Relaxed point defects in Ta2IrAl3 (R-3m)

Each is one defect in a periodic cell, named by the atoms that it adds and removes. Nearby atoms may have rearranged, and its site needn't be the most stable one. Unless it was free, the lattice is the bulk crystal's, which may come from another functional.

One Ta vacancy (Al24Ir8Ta15), relaxed in r2SCAN:
47
Lattice="0 -5.9141 8.0724 -5.1218 2.9571 8.0724 -5.1218 -2.9571 -8.0724" pbc="T T T"
Ir -5.134 -5.672 -4.058
Ir -7.436 -1.621 -4.053
Ir -2.777 -1.589 -4.058
Al -5.16 -2.935 -3.457
Ta -5.147 -2.943 -0.4
Ir -7.667 -4.467 0.025
Ir -2.594 -4.417 0.022
Ir -5.087 0.002 0.025
Ta -5.11 -5.858 0.539
Ta -2.604 -1.517 0.539
Ta -7.699 -1.469 0.565
Al -3.915 -8.082 1.855
Al -0.081 -1.44 1.855
Al -7.63 -5.967 2.071
Al -6.424 -3.687 2.064
Al -3.853 -3.69 2.071
Al -5.141 -1.464 2.064
Al -3.77 0.72 2.071
Ta -5.142 -5.969 3.502
Ta -7.751 -1.439 3.484
Ta -2.523 -1.434 3.502
Ir -5.142 -2.945 4.071
Ta -7.685 -4.424 4.613
Ta -2.584 -4.422 4.609
Ta -5.133 -0.003 4.613
Al -6.453 -6.605 6.128
Al -3.826 -6.61 6.087
Al -5.131 -4.429 6.074
Al -8.946 -2.253 6.09
Al -1.31 -2.253 6.087
Al -6.406 -2.216 6.098
Al -3.851 -2.213 6.074
Al -7.644 0.002 6.09
Al -2.628 0.019 6.128
Ta -2.523 -4.458 7.498
Ta -7.686 -4.439 7.506
Ta -5.12 0.004 7.506
Ir -0.251 -5.769 8.058
Ta -5.112 -2.963 8.656
Al -6.403 -5.156 10.107
Al -7.674 -2.959 10.11
Al -6.397 -0.746 10.11
Al -3.858 -0.748 10.107
Ta -5.125 -2.955 11.559
Al -6.404 -3.712 14.006
Al -5.109 -1.469 14.006
Al -3.864 -3.684 14.127

One Ir vacancy (Al24Ir7Ta16), relaxed in r2SCAN:
47
Lattice="0 -5.9141 8.0724 -5.1218 2.9571 8.0724 -5.1218 -2.9571 -8.0724" pbc="T T T"
Ir -2.561 -1.479 -4.036
Ta -5.122 -2.957 -3.528
Al -5.122 -7.391 -1.885
Al -8.962 -0.74 -1.885
Al -1.282 -0.74 -1.885
Ta -5.122 -2.957 -0.558
Ir -2.561 -4.436 0
Ir -5.122 0 0
Ta -5.122 -5.877 0.546
Ta -7.65 -1.497 0.546
Ta -2.593 -1.497 0.546
Al -7.679 -5.914 2.019
Al -2.565 -5.914 2.019
Al -8.961 -3.693 2.019
Al -6.403 -3.697 2.019
Al -3.84 -3.697 2.019
Al -1.282 -3.693 2.019
Al -5.122 -1.478 2.019
Al -6.404 0.736 2.019
Al -3.839 0.736 2.019
Ta -5.122 -5.932 3.467
Ta -7.698 -1.469 3.467
Ta -2.545 -1.469 3.467
Ir -5.122 -2.957 4.036
Ir 0 -2.957 4.036
Ir -2.561 1.479 4.036
Ta -7.698 -4.445 4.605
Ta -2.545 -4.445 4.605
Ta -5.122 0.018 4.605
Al -6.404 -6.65 6.053
Al -3.839 -6.65 6.053
Al -5.122 -4.437 6.053
Al -8.961 -2.221 6.053
Al -6.403 -2.217 6.053
Al -3.84 -2.217 6.053
Al -1.282 -2.221 6.053
Al -7.679 0 6.053
Al -2.565 0 6.053
Ta -7.65 -4.417 7.527
Ta -2.593 -4.417 7.527
Ta -5.122 -0.037 7.527
Ir -2.561 -1.479 8.072
Ta -5.122 -2.957 8.631
Al -8.962 -5.174 9.958
Al -1.282 -5.174 9.958
Al -5.122 1.477 9.958
Ta -5.122 -2.957 11.6

One Al vacancy (Al23Ir8Ta16), relaxed in r2SCAN:
47
Lattice="0 -5.9141 8.0724 -5.1218 2.9571 8.0724 -5.1218 -2.9571 -8.0724" pbc="T T T"
Ta -5.158 -2.95 -3.507
Al -3.83 -0.845 -2.076
Al -3.83 -5.069 -1.96
Ta -5.158 -2.965 -0.529
Ir -2.561 -4.189 -0.012
Ir -5.056 -0.035 -0.018
Ir -0.066 -0.035 -0.018
Ta -7.683 -1.474 0.548
Ta -5.109 -5.917 0.556
Ta -2.561 -1.543 0.579
Al -6.404 -8.126 2.024
Al -2.561 -5.914 2.018
Al -6.404 -3.703 2.013
Al -5.122 -1.479 2.018
Al 0 -1.479 2.018
Al -3.854 -3.723 2.093
Al -1.268 -3.723 2.093
Ta -5.109 -5.912 3.48
Ta -2.561 -1.483 3.489
Ta -7.683 -1.414 3.457
Ir -7.683 -7.381 4.04
Ir -7.683 1.232 4.048
Ir -10.178 -2.922 4.054
Ir -5.188 -2.922 4.054
Ta -2.561 -4.454 4.589
Ta -7.683 -4.407 4.599
Ta -5.085 0.007 4.565
Al -3.842 -2.231 6.049
Al -1.28 -2.231 6.049
Al -6.414 2.112 5.996
Al -8.964 -6.64 6.059
Al -6.402 -6.64 6.059
Al -5.122 -4.436 6.054
Al 0 -4.436 6.054
Al -6.414 -2.112 6.112
Al -2.561 0 6.054
Ta -2.561 -4.464 7.51
Ta -7.683 -4.418 7.52
Ta -5.085 -0.007 7.543
Ir -2.561 -1.49 8.068
Ta -5.134 -2.96 8.629
Al -8.976 -5.148 10.015
Al -6.39 -5.148 10.015
Al -3.84 -5.169 10.096
Al -2.561 -2.957 10.09
Al -3.84 -0.746 10.085
Ta -5.134 -2.954 11.552
